Relaxed structures from a DFT study of Ti(NMe2)4 adsorbed on bare Ti(0001)

They can include metastable forms and reference structures, such as a clean host or a free molecule. Learned potentials proposed many of the starting structures, and made any amorphous part.

A slab (C8H24N4Ti65, net moment 2 μB), relaxed in r2SCAN+rVV10 with the first 32 atoms held:
101
Lattice="11.7103 0 0 -5.8552 10.1414 0 0 0 31" pbc="T T F"
Ti 0 1.69 5
Ti 2.928 1.69 5
Ti 5.855 1.69 5
Ti 8.783 1.69 5
Ti -1.464 4.226 5
Ti 1.464 4.226 5
Ti 4.391 4.226 5
Ti 7.319 4.226 5
Ti -2.928 6.761 5
Ti 0 6.761 5
Ti 2.928 6.761 5
Ti 5.855 6.761 5
Ti -4.391 9.296 5
Ti -1.464 9.296 5
Ti 1.464 9.296 5
Ti 4.391 9.296 5
Ti 1.464 0.845 7.313
Ti 4.391 0.845 7.313
Ti 7.319 0.845 7.313
Ti 10.246 0.845 7.313
Ti 0 3.381 7.313
Ti 2.928 3.381 7.313
Ti 5.855 3.381 7.313
Ti 8.783 3.381 7.313
Ti -1.464 5.916 7.313
Ti 1.464 5.916 7.313
Ti 4.391 5.916 7.313
Ti 7.319 5.916 7.313
Ti -2.928 8.451 7.313
Ti 0 8.451 7.313
Ti 2.928 8.451 7.313
Ti 5.855 8.451 7.313
Ti 5.899 1.683 9.711
Ti 8.753 1.678 9.71
Ti -0.005 6.788 9.71
Ti 2.944 6.786 9.71
Ti -1.438 9.266 9.709
Ti 4.375 9.273 9.709
Ti 0.047 1.715 9.807
Ti 2.888 1.713 9.806
Ti -1.37 4.174 9.778
Ti 1.469 4.165 9.81
Ti 4.308 4.172 9.779
Ti 7.321 4.277 9.767
Ti -2.966 6.733 9.772
Ti 5.898 6.735 9.773
Ti 1.465 9.297 9.76
Ti -4.388 9.391 9.777
Ti 4.381 0.856 11.847
Ti 1.466 5.888 11.848
Ti 10.264 0.858 11.851
Ti 5.841 3.362 11.888
Ti 8.802 3.362 11.883
Ti -1.434 5.906 11.891
Ti 4.365 5.903 11.892
Ti 0.002 8.446 11.944
Ti 2.932 8.446 11.939
Ti -2.916 8.479 11.889
Ti 5.846 8.48 11.889
Ti 7.324 0.846 11.951
Ti 7.319 5.918 12.031
Ti 1.466 0.903 12.331
Ti 0.035 3.346 12.335
Ti 2.897 3.346 12.331
N 1.476 0.474 14.444
H 11.093 0.123 14.486
H 3.575 0.158 14.483
N -0.317 3.57 14.484
N 3.252 3.582 14.478
H -1.348 5.424 14.521
H 4.254 5.454 14.506
H 0.415 5.569 14.612
H 2.488 5.568 14.61
H 10.203 1.827 14.745
H 4.475 1.86 14.737
H -3.249 8.835 14.66
H 6.232 8.819 14.674
Ti 1.471 2.549 14.815
H 9.303 3.342 14.773
H 5.346 3.392 14.771
C -0.433 4.963 14.936
C 3.349 4.978 14.927
C -5.555 9.888 14.94
C -3.191 9.903 14.934
C -1.463 2.863 15.076
C 4.409 2.894 15.071
H -0.524 5.029 16.029
H 3.447 5.047 16.019
H -5.663 9.948 16.03
H -3.083 9.957 16.024
H -1.411 2.879 16.175
H 4.356 2.907 16.169
H 1.467 4.436 16.626
N 1.475 2.322 16.767
H 1.478 0.322 17.426
C 1.473 3.64 17.375
C 1.487 1.335 17.817
H 0.588 3.795 18.012
H 2.362 3.801 18.005
H 0.613 1.444 18.48
H 2.38 1.438 18.455

A slab (C8H24N4Ti65, net moment 4.4 μB), relaxed in r2SCAN+rVV10 with the first 32 atoms held:
101
Lattice="11.7103 0 0 -5.8552 10.1414 0 0 0 31" pbc="T T F"
Ti 0 1.69 5
Ti 2.928 1.69 5
Ti 5.855 1.69 5
Ti 8.783 1.69 5
Ti -1.464 4.226 5
Ti 1.464 4.226 5
Ti 4.391 4.226 5
Ti 7.319 4.226 5
Ti -2.928 6.761 5
Ti 0 6.761 5
Ti 2.928 6.761 5
Ti 5.855 6.761 5
Ti -4.391 9.296 5
Ti -1.464 9.296 5
Ti 1.464 9.296 5
Ti 4.391 9.296 5
Ti 1.464 0.845 7.313
Ti 4.391 0.845 7.313
Ti 7.319 0.845 7.313
Ti 10.246 0.845 7.313
Ti 0 3.381 7.313
Ti 2.928 3.381 7.313
Ti 5.855 3.381 7.313
Ti 8.783 3.381 7.313
Ti -1.464 5.916 7.313
Ti 1.464 5.916 7.313
Ti 4.391 5.916 7.313
Ti 7.319 5.916 7.313
Ti -2.928 8.451 7.313
Ti 0 8.451 7.313
Ti 2.928 8.451 7.313
Ti 5.855 8.451 7.313
Ti 5.797 1.696 9.748
Ti 8.751 1.706 9.694
Ti 4.455 4.198 9.671
Ti 7.305 4.179 9.739
Ti -1.512 4.255 9.749
Ti 1.531 4.303 9.712
Ti 5.924 6.8 9.723
Ti 4.384 9.208 9.747
Ti -1.446 9.308 9.691
Ti 1.496 9.311 9.737
Ti -0.019 1.664 9.82
Ti 2.796 1.677 9.838
Ti -0.009 6.644 9.84
Ti -2.837 6.742 9.776
Ti 2.832 6.747 9.768
Ti -4.399 9.375 9.83
Ti 4.41 5.921 11.808
Ti 4.33 0.811 11.909
Ti 10.103 0.778 11.873
Ti 7.28 0.873 11.912
Ti 5.854 3.371 11.949
Ti 8.847 3.357 11.916
Ti 0.124 3.492 11.918
Ti 2.988 3.526 11.854
Ti 7.366 5.878 11.886
Ti -0.021 8.422 11.853
Ti 2.887 8.424 11.947
Ti -2.898 8.457 11.896
Ti 5.861 8.42 11.957
Ti 1.339 0.941 12.222
Ti -1.425 5.767 12.359
Ti 1.451 5.909 12.35
H -0.143 0.267 13.494
N 0.605 2.325 13.845
H 10.339 1.557 13.95
C -0.322 1.247 14.13
H 2.332 1.057 14.186
H 2.582 2.793 14.477
Ti 0.119 4.489 14.527
H 3.357 4.53 14.478
N -1.712 5.524 14.454
N 1.707 5.876 14.496
C 1.841 2.001 14.57
H 9.151 3.575 14.551
H 7.981 4.893 14.699
H 0.583 7.666 14.672
H 3.776 6.202 14.806
H -1.347 7.594 14.758
H 2.312 7.856 14.944
C 9.001 4.581 14.971
C 3.015 5.429 14.995
H -0.244 0.835 15.14
C 1.454 7.188 15.113
C -1.875 6.764 15.229
H -2.936 7.042 15.266
H 1.644 1.812 15.631
H 9.057 4.502 16.064
H 3.007 5.228 16.076
H 10.313 2.394 16.201
H 1.301 7.121 16.201
H -1.514 6.646 16.262
N 0.051 3.917 16.433
C -0.747 2.831 16.959
H 1.325 5.408 17.202
H -0.123 2.02 17.376
C 0.753 4.543 17.532
H -1.397 3.171 17.781
H 1.456 3.847 18.022
H 0.055 4.886 18.312

A slab (C8H24N4Ti65, net moment 6.1 μB), relaxed in r2SCAN+rVV10 with the first 32 atoms held:
101
Lattice="11.7103 0 0 -5.8552 10.1414 0 0 0 31" pbc="T T F"
Ti 0 1.69 5
Ti 2.928 1.69 5
Ti 5.855 1.69 5
Ti 8.783 1.69 5
Ti -1.464 4.226 5
Ti 1.464 4.226 5
Ti 4.391 4.226 5
Ti 7.319 4.226 5
Ti -2.928 6.761 5
Ti 0 6.761 5
Ti 2.928 6.761 5
Ti 5.855 6.761 5
Ti -4.391 9.296 5
Ti -1.464 9.296 5
Ti 1.464 9.296 5
Ti 4.391 9.296 5
Ti 1.464 0.845 7.313
Ti 4.391 0.845 7.313
Ti 7.319 0.845 7.313
Ti 10.246 0.845 7.313
Ti 0 3.381 7.313
Ti 2.928 3.381 7.313
Ti 5.855 3.381 7.313
Ti 8.783 3.381 7.313
Ti -1.464 5.916 7.313
Ti 1.464 5.916 7.313
Ti 4.391 5.916 7.313
Ti 7.319 5.916 7.313
Ti -2.928 8.451 7.313
Ti 0 8.451 7.313
Ti 2.928 8.451 7.313
Ti 5.855 8.451 7.313
Ti 5.869 6.595 9.634
Ti -4.256 9.361 9.645
Ti 5.917 1.71 9.713
Ti -1.467 4.231 9.704
Ti 1.497 4.243 9.729
Ti 4.328 4.16 9.74
Ti -0.022 6.741 9.695
Ti 2.97 6.852 9.74
Ti 4.253 9.336 9.705
Ti -0.016 1.506 9.801
Ti 2.792 1.72 9.778
Ti 8.896 1.711 9.796
Ti 7.367 4.282 9.798
Ti -3.051 6.838 9.834
Ti -1.48 9.214 9.759
Ti 1.481 9.227 9.782
Ti 5.892 8.385 11.543
Ti 4.416 0.902 11.791
Ti -0.007 3.294 11.838
Ti 7.357 0.843 11.88
Ti 5.852 3.435 11.897
Ti 8.819 3.399 11.945
Ti -1.517 5.947 11.883
Ti 1.472 5.969 11.888
Ti 4.399 5.951 11.859
Ti -0.003 8.394 11.902
Ti 2.861 3.372 11.969
Ti 1.436 0.666 12.179
Ti -3.066 8.58 12.166
Ti 10.266 0.597 12.262
Ti 3.043 8.498 12.259
Ti 7.2 6.063 12.363
H 1.153 1.51 13.976
H -2.18 8.242 14.014
N 4.146 9.379 14.121
N -3.834 9.646 14.064
H 3.04 7.554 14.213
Ti 6.122 8.391 14.22
H 2.034 9.066 14.212
H 10.588 1.307 14.259
H 4.583 5.672 14.402
N 6.635 6.264 14.393
C 1.783 0.836 14.633
H 5.738 4.345 14.627
C 2.991 8.61 14.586
C -2.622 9.06 14.647
C 9.978 0.538 14.801
H 2.72 1.372 14.818
H -3 6.397 14.832
H -1.83 9.808 14.771
H 8.961 0.933 14.893
C 5.544 5.403 14.865
C 7.799 5.96 15.244
H 7.961 4.876 15.3
H 1.185 0.8 15.545
H -2.816 8.56 15.599
H 2.9 8.537 15.67
H 10.451 0.473 15.788
H 5.418 5.466 15.954
H 4.551 7.398 16.14
N 6.252 8.651 16.212
H 7.653 6.345 16.263
C 5.178 7.928 16.858
H -3.779 9.76 16.881
C -4.614 9.176 17.259
H 4.517 8.596 17.44
H 5.555 7.169 17.564
H -4.193 8.372 17.887
H -5.183 9.831 17.942

A slab (C8H24N4Ti65, net moment 3.9 μB), relaxed in r2SCAN+rVV10 with the first 32 atoms held:
101
Lattice="11.7103 0 0 -5.8552 10.1414 0 0 0 31" pbc="T T F"
Ti 0 1.69 5
Ti 2.928 1.69 5
Ti 5.855 1.69 5
Ti 8.783 1.69 5
Ti -1.464 4.226 5
Ti 1.464 4.226 5
Ti 4.391 4.226 5
Ti 7.319 4.226 5
Ti -2.928 6.761 5
Ti 0 6.761 5
Ti 2.928 6.761 5
Ti 5.855 6.761 5
Ti -4.391 9.296 5
Ti -1.464 9.296 5
Ti 1.464 9.296 5
Ti 4.391 9.296 5
Ti 1.464 0.845 7.313
Ti 4.391 0.845 7.313
Ti 7.319 0.845 7.313
Ti 10.246 0.845 7.313
Ti 0 3.381 7.313
Ti 2.928 3.381 7.313
Ti 5.855 3.381 7.313
Ti 8.783 3.381 7.313
Ti -1.464 5.916 7.313
Ti 1.464 5.916 7.313
Ti 4.391 5.916 7.313
Ti 7.319 5.916 7.313
Ti -2.928 8.451 7.313
Ti 0 8.451 7.313
Ti 2.928 8.451 7.313
Ti 5.855 8.451 7.313
Ti 5.921 1.689 9.679
Ti 8.755 1.678 9.709
Ti 0.006 6.784 9.705
Ti 2.938 6.788 9.722
Ti -1.461 9.252 9.747
Ti 4.358 9.27 9.696
Ti 0.053 1.715 9.789
Ti 2.892 1.721 9.809
Ti -1.374 4.171 9.774
Ti 1.465 4.162 9.804
Ti 4.298 4.167 9.779
Ti 7.333 4.287 9.757
Ti 5.88 6.714 9.759
Ti -2.984 6.759 9.753
Ti 1.453 9.303 9.764
Ti -4.387 9.393 9.813
Ti 4.443 0.91 11.825
Ti 10.288 0.853 11.839
Ti 7.322 0.846 11.944
Ti 5.844 3.366 11.862
Ti 8.797 3.362 11.882
Ti -1.46 5.922 11.863
Ti 1.456 5.87 11.859
Ti 4.364 5.888 11.899
Ti 2.92 8.452 11.946
Ti 5.812 8.454 11.868
Ti 7.32 5.926 12.01
Ti -2.934 8.427 11.955
Ti 0.013 8.433 11.954
Ti 1.45 0.922 12.31
Ti 0.018 3.368 12.312
Ti 2.869 3.356 12.356
H -2.754 10.081 13.323
C -3.292 9.877 14.339
N 1.338 0.487 14.404
H -3.446 8.788 14.428
N 3.234 3.54 14.474
N -0.331 3.563 14.488
H -1.325 5.438 14.529
H 4.431 1.789 14.626
H 0.438 5.544 14.648
H 6.083 8.833 14.611
H 10.126 1.856 14.664
H 2.463 5.505 14.724
Ti 1.44 2.531 14.778
H 5.323 3.302 14.773
H 9.285 3.398 14.787
H 4.223 5.391 14.767
H 11.02 0.168 14.88
H 3.351 0.04 15.035
C 4.375 2.801 15.031
C -0.427 4.953 14.953
C -5.577 9.845 15.046
C -1.497 2.868 15.057
C 3.291 4.883 15.066
H -0.534 5.009 16.046
H 4.308 2.741 16.127
H -5.415 9.745 16.126
H -1.442 2.824 16.155
H 3.284 4.839 16.164
N 1.626 2.208 16.707
H 2.346 0.244 16.916
H 1.095 4.238 16.954
C 2.111 1.12 17.519
C 1.371 3.361 17.547
H 3.025 1.401 18.067
H 2.256 3.639 18.141
H 1.373 0.815 18.277
H 0.549 3.177 18.257

A slab (C8H24N4Ti65, net moment 9.6 μB), relaxed in r2SCAN+rVV10 with the first 32 atoms held:
101
Lattice="11.7103 0 0 -5.8552 10.1414 0 0 0 31" pbc="T T F"
Ti 0 1.69 5
Ti 2.928 1.69 5
Ti 5.855 1.69 5
Ti 8.783 1.69 5
Ti -1.464 4.226 5
Ti 1.464 4.226 5
Ti 4.391 4.226 5
Ti 7.319 4.226 5
Ti -2.928 6.761 5
Ti 0 6.761 5
Ti 2.928 6.761 5
Ti 5.855 6.761 5
Ti -4.391 9.296 5
Ti -1.464 9.296 5
Ti 1.464 9.296 5
Ti 4.391 9.296 5
Ti 1.464 0.845 7.313
Ti 4.391 0.845 7.313
Ti 7.319 0.845 7.313
Ti 10.246 0.845 7.313
Ti 0 3.381 7.313
Ti 2.928 3.381 7.313
Ti 5.855 3.381 7.313
Ti 8.783 3.381 7.313
Ti -1.464 5.916 7.313
Ti 1.464 5.916 7.313
Ti 4.391 5.916 7.313
Ti 7.319 5.916 7.313
Ti -2.928 8.451 7.313
Ti 0 8.451 7.313
Ti 2.928 8.451 7.313
Ti 5.855 8.451 7.313
Ti 1.599 4.323 9.63
Ti 0.057 1.491 9.676
Ti 8.963 1.713 9.712
Ti 5.781 1.751 9.695
Ti -1.601 4.305 9.653
Ti 5.803 6.726 9.694
Ti 1.466 9.274 9.675
Ti 2.821 1.677 9.788
Ti 7.304 4.106 9.757
Ti 4.377 4.227 9.768
Ti -0.055 6.627 9.835
Ti -2.9 6.733 9.833
Ti 2.831 6.856 9.811
Ti -4.243 9.307 9.763
Ti -1.352 9.259 9.767
Ti 4.341 9.355 9.782
Ti 0.026 3.413 11.488
Ti 7.337 0.929 11.742
Ti 5.949 8.451 11.787
Ti 4.375 0.798 11.9
Ti 2.837 3.295 11.949
Ti 7.194 5.891 11.857
Ti 4.246 5.997 11.946
Ti 8.815 3.3 11.953
Ti 5.792 3.391 11.962
Ti -2.8 8.436 11.97
Ti 0.216 8.33 12.072
Ti 2.972 8.634 12.076
Ti 1.323 0.84 12.174
Ti 10.374 1.022 12.233
Ti 1.374 5.82 12.182
Ti -1.46 5.697 12.39
H 1.495 9.642 12.91
H -0.132 6.707 13.055
H 8.499 4.933 13.294
N 3.028 6.793 13.389
C 1.829 7.507 13.444
Ti 0.021 3.379 14.01
N -0.145 1.23 14.117
H 9.422 1.032 14.167
H 1.954 0.819 14.286
H 8.763 3.465 14.311
C 8.978 4.554 14.314
H 3.495 3.607 14.396
N -1.361 4.917 14.444
H 1.483 7.747 14.456
H 4.577 5.946 14.56
C 3.676 6.558 14.691
C 0.985 0.573 14.777
C 10.334 0.799 14.78
H -4.99 9.623 14.776
H 8.306 5.036 15.031
H 4.481 9.862 14.979
H 3.97 7.51 15.142
N 1.546 3.578 15.188
C 2.963 3.376 15.331
H -1.68 6.82 15.335
H 2.984 6.033 15.355
C -1.118 5.896 15.512
H -0.057 6.147 15.525
H 3.207 2.336 15.599
H 10.163 1.329 15.73
H 1.117 0.915 15.81
H 3.396 4.018 16.113
H -0.212 3.46 16.374
C 0.887 3.507 16.482
H -1.4 5.499 16.496
H 1.184 2.616 17.056
H 1.092 4.391 17.104

A slab (C8H24N4Ti65, net moment 7.6 μB), relaxed in r2SCAN+rVV10 with the first 32 atoms held:
101
Lattice="11.7103 0 0 -5.8552 10.1414 0 0 0 31" pbc="T T F"
Ti 0 1.69 5
Ti 2.928 1.69 5
Ti 5.855 1.69 5
Ti 8.783 1.69 5
Ti -1.464 4.226 5
Ti 1.464 4.226 5
Ti 4.391 4.226 5
Ti 7.319 4.226 5
Ti -2.928 6.761 5
Ti 0 6.761 5
Ti 2.928 6.761 5
Ti 5.855 6.761 5
Ti -4.391 9.296 5
Ti -1.464 9.296 5
Ti 1.464 9.296 5
Ti 4.391 9.296 5
Ti 1.464 0.845 7.313
Ti 4.391 0.845 7.313
Ti 7.319 0.845 7.313
Ti 10.246 0.845 7.313
Ti 0 3.381 7.313
Ti 2.928 3.381 7.313
Ti 5.855 3.381 7.313
Ti 8.783 3.381 7.313
Ti -1.464 5.916 7.313
Ti 1.464 5.916 7.313
Ti 4.391 5.916 7.313
Ti 7.319 5.916 7.313
Ti -2.928 8.451 7.313
Ti 0 8.451 7.313
Ti 2.928 8.451 7.313
Ti 5.855 8.451 7.313
Ti 8.751 1.642 9.737
Ti 0.043 1.725 9.709
Ti -1.421 4.212 9.748
Ti 4.386 4.186 9.717
Ti -2.913 6.644 9.721
Ti 2.925 6.75 9.707
Ti -4.532 9.398 9.658
Ti -1.324 9.359 9.659
Ti 2.895 1.591 9.75
Ti 5.868 1.746 9.776
Ti 1.453 4.243 9.755
Ti 7.266 4.321 9.764
Ti -0.044 6.827 9.771
Ti 1.452 9.245 9.814
Ti 4.403 9.197 9.767
Ti 6.002 6.838 9.861
Ti -2.932 8.55 11.628
Ti 8.744 3.33 11.849
Ti 10.289 0.844 11.887
Ti 2.935 3.301 11.948
Ti 5.888 3.453 11.935
Ti 1.456 5.943 11.92
Ti 4.386 5.901 11.85
Ti 2.916 8.405 11.948
Ti 4.361 0.846 11.984
Ti 7.25 0.779 11.999
Ti 0.012 3.35 11.956
Ti -1.431 5.927 11.997
Ti -0.158 8.437 12.09
Ti 7.495 5.96 12.214
Ti 1.514 0.963 12.335
Ti 5.879 8.43 12.271
H -4.272 9.294 12.61
H -0.128 1.735 13.046
H 5.784 0.009 13.085
C -2.042 7.605 13.415
N -2.684 6.31 13.619
C 3.118 1.724 13.785
H 4.14 1.356 14.052
H 3.087 2.75 14.209
H -1.216 7.756 14.152
Ti -3.587 8.959 14.319
N 2.076 0.897 14.355
N 6.154 8.156 14.416
H 6.792 6.123 14.534
H 5.046 6.376 14.749
H 5.096 9.971 14.703
H 8.852 4.644 14.895
H -1.251 5.395 14.9
C -2.33 5.6 14.854
C 6.041 6.798 14.956
H 4.165 8.512 15.065
C 5.161 8.971 15.135
H 1.079 2.532 15.251
H -1.414 9.726 15.274
C 1.429 1.524 15.509
H -2.599 6.207 15.726
H 0.57 0.944 15.835
H 6.187 6.778 16.045
N -3.063 8.747 16.168
H 5.414 9.061 16.203
H 2.133 1.598 16.345
C -1.755 9.361 16.255
H -0.987 8.648 16.597
H 4.11 0.084 16.936
H -4.542 7.905 17.384
C -3.535 8.317 17.454
H -2.884 7.543 17.893
H -3.565 9.151 18.173

The free adsorbate (C8H24N4Ti), relaxed in r2SCAN+rVV10:
37
C8H24N4Ti
Ti -0.005 0.01 -0.009
C -0.252 0.712 2.795
N 0.067 -0.351 1.867
C 0.336 -1.601 2.536
H -1.131 0.465 3.411
H 0.582 0.91 3.484
H -0.469 1.64 2.259
H 1.19 -1.514 3.224
H 0.562 -2.382 1.809
H -0.526 -1.934 3.135
C -1.635 2.31 -1.17
N -1.535 1.088 -0.41
C -2.796 0.699 0.181
H -1.975 3.149 -0.543
H -0.666 2.579 -1.592
H -2.354 2.215 -1.997
H -2.68 -0.211 0.778
H -3.562 0.501 -0.584
H -3.194 1.483 0.845
C 2.641 1.502 0.315
N 1.585 0.948 -0.495
C 1.848 1.068 -1.913
H 2.407 1.384 1.374
H 2.787 2.573 0.112
H 3.604 1.004 0.122
H 1.04 0.616 -2.496
H 1.934 2.12 -2.224
H 2.785 0.565 -2.198
C -1.246 -2.26 -1.578
N -0.095 -1.655 -0.952
C 1.11 -2.426 -1.164
H -1.439 -3.268 -1.178
H -2.138 -1.654 -1.412
H -1.109 -2.366 -2.665
H 1.026 -3.435 -0.732
H 1.331 -2.551 -2.235
H 1.97 -1.935 -0.7

A slab (C8H24N4Ti65, net moment 9.8 μB), relaxed in rev-vdW-DF2 with the first 32 atoms held:
101
Lattice="11.6682 0 0 -5.8341 10.1049 0 0 0 30.8884" pbc="T T F"
Ti 0 1.684 4.982
Ti 2.917 1.684 4.982
Ti 5.834 1.684 4.982
Ti 8.751 1.684 4.982
Ti -1.459 4.211 4.982
Ti 1.459 4.211 4.982
Ti 4.375 4.211 4.982
Ti 7.293 4.211 4.982
Ti -2.917 6.737 4.982
Ti 0 6.737 4.982
Ti 2.917 6.737 4.982
Ti 5.834 6.737 4.982
Ti -4.375 9.262 4.982
Ti -1.459 9.262 4.982
Ti 1.459 9.262 4.982
Ti 4.375 9.262 4.982
Ti 1.459 0.842 7.287
Ti 4.375 0.842 7.287
Ti 7.293 0.842 7.287
Ti 10.209 0.842 7.287
Ti 0 3.369 7.287
Ti 2.918 3.369 7.287
Ti 5.834 3.369 7.287
Ti 8.751 3.369 7.287
Ti -1.459 5.895 7.287
Ti 1.459 5.895 7.287
Ti 4.375 5.895 7.287
Ti 7.293 5.895 7.287
Ti -2.917 8.421 7.287
Ti 0 8.421 7.287
Ti 2.918 8.421 7.287
Ti 5.834 8.421 7.287
Ti 5.882 1.648 9.6
Ti 8.687 1.651 9.6
Ti 7.283 4.298 9.636
Ti -2.946 6.707 9.631
Ti 5.845 6.709 9.631
Ti -0.022 6.755 9.639
Ti 2.917 6.761 9.633
Ti -0.031 1.731 9.658
Ti 2.93 1.734 9.661
Ti 1.452 4.088 9.744
Ti -1.356 4.191 9.724
Ti 4.254 4.188 9.719
Ti -1.5 9.258 9.703
Ti 1.453 9.285 9.674
Ti 4.405 9.258 9.702
Ti -4.382 9.275 9.822
Ti 4.382 0.977 11.738
Ti 10.198 0.976 11.736
Ti 5.839 3.342 11.726
Ti 8.735 3.341 11.73
Ti 1.462 5.824 11.743
Ti -1.447 5.918 11.803
Ti 4.354 5.913 11.794
Ti 0.043 8.406 11.835
Ti 2.876 8.406 11.832
Ti 7.291 0.854 11.861
Ti 7.292 5.943 11.856
Ti -2.837 8.288 11.916
Ti 5.759 8.287 11.915
Ti 1.46 0.994 11.992
Ti 0.001 3.309 12.338
Ti 2.92 3.31 12.348
H -2.305 9.768 13.678
H 5.216 9.763 13.669
N 1.454 0.135 13.991
H -3.349 8.365 14.175
H 6.259 8.364 14.178
C -3.179 9.467 14.32
C 6.087 9.466 14.316
N -0.302 3.299 14.467
N 3.206 3.3 14.479
H 4.372 1.513 14.643
H 10.203 1.509 14.627
Ti 1.453 2.161 14.64
H 0.425 5.301 14.668
H 2.472 5.299 14.681
H 5.301 3.017 14.79
H 9.27 3.012 14.77
H -1.343 5.132 14.763
H 4.239 5.136 14.783
C -1.433 2.532 15.031
C 4.337 2.534 15.047
C -0.381 4.657 15.045
C 3.278 4.657 15.06
H 5.713 9.589 15.348
H -2.811 9.586 15.354
H -1.361 2.472 16.135
H 4.26 2.474 16.151
H -0.34 4.635 16.152
H 3.232 4.632 16.167
N 1.446 1.552 16.51
H -4.384 9.551 16.735
H 1.441 3.662 16.772
C 1.444 0.365 17.334
C 1.439 2.731 17.362
H 0.55 0.329 17.992
H 2.33 0.333 18.003
H 0.541 2.765 18.014
H 2.33 2.768 18.024

A slab (C8H24N4Ti65, net moment 2.5 μB), relaxed in vdW-DF2 with the first 32 atoms held:
101
Lattice="11.8977 0 0 -5.9488 10.3037 0 0 0 31.496" pbc="T T F"
Ti 0 1.717 5.08
Ti 2.975 1.717 5.08
Ti 5.949 1.717 5.08
Ti 8.924 1.717 5.08
Ti -1.487 4.294 5.08
Ti 1.487 4.294 5.08
Ti 4.461 4.294 5.08
Ti 7.436 4.294 5.08
Ti -2.975 6.869 5.08
Ti 0 6.869 5.08
Ti 2.975 6.869 5.08
Ti 5.949 6.869 5.08
Ti -4.461 9.445 5.08
Ti -1.487 9.445 5.08
Ti 1.487 9.445 5.08
Ti 4.461 9.445 5.08
Ti 1.487 0.859 7.43
Ti 4.461 0.859 7.43
Ti 7.436 0.859 7.43
Ti 10.41 0.859 7.43
Ti 0 3.435 7.43
Ti 2.975 3.435 7.43
Ti 5.949 3.435 7.43
Ti 8.924 3.435 7.43
Ti -1.487 6.011 7.43
Ti 1.487 6.011 7.43
Ti 4.461 6.011 7.43
Ti 7.436 6.011 7.43
Ti -2.975 8.586 7.43
Ti 0 8.586 7.43
Ti 2.975 8.586 7.43
Ti 5.949 8.586 7.43
Ti 5.987 1.715 9.822
Ti 8.896 1.72 9.844
Ti 7.425 4.365 9.819
Ti -3.039 6.842 9.815
Ti 6.011 6.84 9.821
Ti -0.014 6.886 9.85
Ti 2.968 6.916 9.806
Ti -1.466 9.413 9.818
Ti 4.418 9.416 9.806
Ti 0.056 1.744 9.898
Ti 2.901 1.757 9.929
Ti 1.494 4.246 9.894
Ti 4.359 4.227 9.925
Ti 1.479 9.453 9.872
Ti -4.463 9.575 9.918
Ti -1.393 4.241 9.977
Ti 10.496 0.844 11.956
Ti 4.435 0.87 11.962
Ti 5.993 3.413 11.997
Ti 8.84 3.424 12.024
Ti 1.545 5.937 11.968
Ti -1.535 6.094 12.031
Ti 4.46 6.056 11.974
Ti -2.947 8.566 11.987
Ti 5.918 8.574 11.978
Ti 7.436 0.84 12.096
Ti 7.449 6.006 12.112
Ti 0.014 8.599 12.088
Ti 2.967 8.587 12.077
Ti 0.112 3.362 12.495
Ti 1.504 0.888 12.611
Ti 2.952 3.399 12.603
N -0.4 3.656 14.642
H -1.373 5.571 14.623
N 1.474 0.562 14.819
N 3.327 3.632 14.76
H 0.392 5.649 14.787
H 3.591 0.22 14.909
H 11.251 0.243 14.91
H 10.244 1.937 14.92
H 4.286 5.547 14.886
H 4.594 1.916 14.996
H 9.382 3.474 14.954
H 2.523 5.618 14.954
H 6.265 9.079 15.05
Ti 1.446 2.673 15.133
C -0.492 5.083 15.078
H -3.338 9.072 15.088
H 5.419 3.459 15.186
C -1.583 2.969 15.252
C 3.39 5.039 15.272
C -5.682 10.138 15.335
C -3.274 10.136 15.348
C 4.484 2.92 15.395
H -0.626 5.165 16.163
H -1.527 2.986 16.35
H 3.45 5.056 16.367
H -5.755 10.185 16.429
H -3.196 10.208 16.441
H 4.356 2.862 16.485
N 1.386 2.882 17.136
H 1.323 5.015 17.154
H 1.473 0.829 17.694
C 1.315 4.174 17.844
C 1.404 1.814 18.148
H 0.399 4.245 18.451
H 2.167 4.296 18.53
H 0.494 1.835 18.768
H 2.261 1.929 18.83
